Relaxed surfaces of C3V4Pd2 (P-3m1)

Miller indices refer to the conventional cell with roughly a = 2.9 Å, c = 13.1 Å. A slab's termination, or an adsorbate's site, needn't be the most stable one. Unless it was free, the lattice is the bulk crystal's, which may come from another functional.

A (0001) slab (3 C, 2 Pd and 4 V atoms), relaxed in RPBE:
9
Lattice="2.9236 0 0 -1.4618 2.5319 0 0 0 25.9095" pbc="T T F"
Pd 1.462 0.844 7.302
V 0 0 9.416
C 0 1.688 10.481
V 1.462 0.844 11.708
C 0 0 12.955
V 0 1.688 14.201
C 1.462 0.844 15.429
V 0 0 16.494
Pd 0 1.688 18.608

A (0001) slab with CO added as an adsorbate (10 C, 1 O, 6 Pd and 12 V atoms), relaxed in RPBE with the first 18 atoms held:
29
Lattice="0 5.0638 0 -4.3853 2.5319 0 0 0 25.9095" pbc="T T F"
Pd -1.462 0.844 6.052
Pd -2.924 3.376 6.052
Pd 0 3.376 6.052
V 0 0 8.166
V -1.462 2.532 8.166
V -2.924 5.064 8.166
C -2.924 1.688 9.231
C 0 1.688 9.231
C -1.462 4.22 9.231
V -1.462 0.844 10.458
V -2.924 3.376 10.458
V 0 3.376 10.458
C 0 0 11.705
C -1.462 2.532 11.705
C -2.924 5.064 11.705
V -2.924 1.688 12.951
V 0 1.688 12.951
V -1.462 4.22 12.951
C -2.926 3.374 14.181
C 0 3.378 14.181
C -1.459 5.906 14.181
V -1.462 2.531 15.231
V -2.923 5.063 15.231
V 0 5.063 15.261
Pd -4.384 4.181 17.439
Pd -1.431 4.231 17.439
Pd -2.951 6.763 17.439
C -4.385 7.591 18.799
O 0 5.059 19.979

A (0001) slab with CO added as an adsorbate (10 C, 1 O, 6 Pd and 12 V atoms), relaxed in RPBE with the first 18 atoms held:
29
Lattice="0 5.0638 0 -4.3853 2.5319 0 0 0 25.9095" pbc="T T F"
Pd -1.462 0.844 6.052
Pd -2.924 3.376 6.052
Pd 0 3.376 6.052
V 0 0 8.166
V -1.462 2.532 8.166
V -2.924 5.064 8.166
C -2.924 1.688 9.231
C 0 1.688 9.231
C -1.462 4.22 9.231
V -1.462 0.844 10.458
V -2.924 3.376 10.458
V 0 3.376 10.458
C 0 0 11.705
C -1.462 2.532 11.705
C -2.924 5.064 11.705
V -2.924 1.688 12.951
V 0 1.688 12.951
V -1.462 4.22 12.951
C -1.458 0.846 14.174
C -2.927 3.378 14.174
C 0 3.371 14.174
V -1.466 2.534 15.241
V -2.919 5.067 15.241
V 0 5.059 15.241
Pd -1.458 4.217 17.335
Pd -2.921 6.749 17.335
Pd -4.382 4.217 17.525
C -0.002 1.682 19.477
O -0.007 1.677 20.631

A (0001) slab with CO added as an adsorbate (10 C, 1 O, 6 Pd and 12 V atoms), relaxed in RPBE with the first 18 atoms held:
29
Lattice="0 5.0638 0 -4.3853 2.5319 0 0 0 25.9095" pbc="T T F"
Pd -1.462 0.844 6.052
Pd -2.924 3.376 6.052
Pd 0 3.376 6.052
V 0 0 8.166
V -1.462 2.532 8.166
V -2.924 5.064 8.166
C -2.924 1.688 9.231
C 0 1.688 9.231
C -1.462 4.22 9.231
V -1.462 0.844 10.458
V -2.924 3.376 10.458
V 0 3.376 10.458
C 0 0 11.705
C -1.462 2.532 11.705
C -2.924 5.064 11.705
V -2.924 1.688 12.951
V 0 1.688 12.951
V -1.462 4.22 12.951
C -1.462 0.844 14.181
C -2.923 3.376 14.183
C 0 3.376 14.183
V -0.002 0.001 15.239
V -1.462 2.529 15.239
V -2.921 5.065 15.239
Pd -0.032 1.661 17.431
Pd -1.46 4.252 17.43
Pd -2.888 6.725 17.431
C -1.46 5.901 18.821
O -1.46 5.899 19.999
